Relaxed structures from a DFT study of Al in place of Hf paired with a vacancy of O at the 180° domain wall on (010) in polar orthorhombic (Pca21) Hf0.5Zr0.5O2

They can include metastable forms and reference structures, such as a clean host or a free molecule. Learned potentials proposed many of the starting structures, and made any amorphous part.

The defect with the wall at one place (AlHf27O111Zr28, charge +1), relaxed in r2SCAN+rVV10:
167
Lattice="5.0629 5.2509 0 -5.0629 5.2509 0 0.001 0.0001 35.2089" pbc="T T T"
O -1.209 1.377 0.216
O -3.759 6.511 0.224
O 1.304 6.511 0.223
O -1.209 6.629 0.216
Hf 0.084 2.815 1.142
Hf 0.084 8.066 1.142
Zr -2.449 5.085 1.153
Zr 2.613 5.085 1.153
O -3.105 3.289 2.107
O 1.958 3.289 2.107
O -0.56 4.572 2.135
O -0.561 9.822 2.135
O -0.545 1.953 2.878
O -3.083 5.92 2.905
O 1.979 5.921 2.905
O -0.545 7.204 2.878
Hf 0.116 0.198 3.841
Hf 0.115 5.449 3.842
Zr -2.414 7.731 3.839
Zr 2.648 7.731 3.838
O -1.147 3.892 4.823
O -3.692 4.046 4.82
O 1.373 4.046 4.82
O -1.146 9.142 4.825
O -1.135 1.262 5.229
O -1.134 6.513 5.231
O -3.683 6.678 5.232
O 1.38 6.677 5.231
Hf 0.114 2.832 6.169
Zr -2.417 5.123 6.182
Zr 2.647 5.123 6.18
Hf 0.117 8.083 6.172
O -3.113 3.34 7.171
O 1.941 3.346 7.177
O -0.57 4.576 7.2
O -0.574 9.823 7.205
O -0.551 1.963 7.891
O -3.09 5.965 7.923
O 1.969 5.966 7.921
O -0.551 7.212 7.896
Hf 0.138 0.219 8.871
Zr -2.388 2.513 8.865
Hf 0.144 5.468 8.863
Zr -2.393 7.767 8.861
O -1.123 3.908 9.878
O -3.674 4.083 9.871
O 1.405 4.095 9.893
O -1.131 9.15 9.886
O -1.107 1.264 10.248
O 1.417 1.48 10.27
O -1.097 6.528 10.26
O 1.415 6.721 10.273
Hf 0.141 2.869 11.221
Zr -2.376 5.162 11.209
Zr 2.664 5.162 11.227
Hf 0.123 8.086 11.202
O -3.178 3.422 12.232
O 1.892 3.417 12.339
O -0.582 4.599 12.283
O -0.622 9.787 12.281
O -0.586 1.95 12.846
O -3.073 6.032 12.929
O 1.968 5.984 12.969
O -0.522 7.209 12.959
Hf -4.835 5.467 13.821
Zr -2.414 2.561 13.85
Zr -2.294 7.803 13.938
Hf 0.211 5.454 13.977
O -1.117 3.878 14.874
O -3.643 4.198 14.978
O -1.049 1.26 15.096
O -1.09 9.149 15.052
O 1.463 1.577 15.303
O 1.43 4.183 15.333
O -1.079 6.45 15.296
O 1.449 6.854 15.28
Hf -0.012 2.784 16.146
Zr -2.442 5.21 16.372
Zr 2.909 5.394 16.378
Hf 0.115 8.066 16.363
O -3.266 3.458 17.353
O -0.68 4.386 17.352
O -1.107 1.784 17.513
O -0.75 9.686 17.586
O -0.905 6.987 17.849
O 1.647 5.926 17.868
O -3.563 6.173 17.908
Zr 2.59 7.638 18.933
Al -4.872 5.287 18.98
Hf 0.057 5.306 18.978
Zr -2.415 7.534 19.18
O 1.346 3.885 19.755
O -3.818 4.036 19.887
O -1.207 3.691 19.956
O 4 6.253 20.027
O -1.232 8.861 20.119
O -1.161 6.323 20.329
O 1.381 6.555 20.323
O -3.675 6.529 20.451
Hf 0.096 2.701 21.307
Zr 2.718 5.019 21.287
Hf 0.125 7.96 21.344
Zr -2.489 4.97 21.358
O 1.909 3.25 22.23
O 1.951 8.452 22.245
O -0.569 4.472 22.261
O -0.545 9.744 22.304
O -0.649 1.812 22.936
O 1.927 5.841 23.012
O -0.617 7.107 23.008
O -3.126 5.838 23.076
Hf 0.063 0.115 24.036
Hf 0.06 5.356 23.99
Zr 2.583 7.619 24.021
Zr -2.479 7.653 23.998
O 1.28 3.827 24.927
O -1.235 3.936 24.917
O 1.279 9.065 24.925
O -1.239 9.199 24.935
O -1.208 6.457 25.369
O 3.857 6.465 25.366
O -3.758 6.581 25.376
O 1.305 6.558 25.367
Hf 0.022 2.766 26.326
Zr -2.506 5.028 26.327
Zr 2.551 5.025 26.337
Hf 0.014 8.001 26.321
O -1.854 3.23 27.257
O 0.667 4.521 27.288
O -1.857 8.478 27.262
O 0.662 9.772 27.278
O 0.664 1.896 28.038
O 0.669 7.144 28.032
O -1.855 5.864 28.056
O 3.209 5.868 28.056
Hf 0.015 0.14 29.018
Hf 0.013 5.394 29.024
Zr -2.52 7.672 29.022
Zr 2.545 7.674 29.02
O 1.272 3.839 29.969
O -1.247 3.984 29.965
O 3.816 3.984 29.965
O 1.272 9.089 29.967
O -1.24 1.359 30.387
O -3.788 6.464 30.388
O 1.275 6.466 30.386
O -1.239 6.609 30.389
Hf 0.015 2.78 31.345
Hf 0.016 8.032 31.345
Zr -2.515 5.06 31.358
Zr 2.549 5.061 31.357
O -1.847 3.259 32.296
O 0.668 4.545 32.319
O -1.847 8.511 32.296
O 0.668 9.795 32.319
O 0.686 1.925 33.068
O -1.841 5.887 33.098
O 3.223 5.887 33.097
O 0.686 7.176 33.068
Hf 0.041 0.177 34.045
Hf 0.041 5.428 34.044
Zr -2.49 7.697 34.044
Zr 2.573 7.697 34.044
O -1.184 3.884 34.982
O -3.728 4.001 34.98
O 1.335 4.001 34.98
O -1.184 9.135 34.982
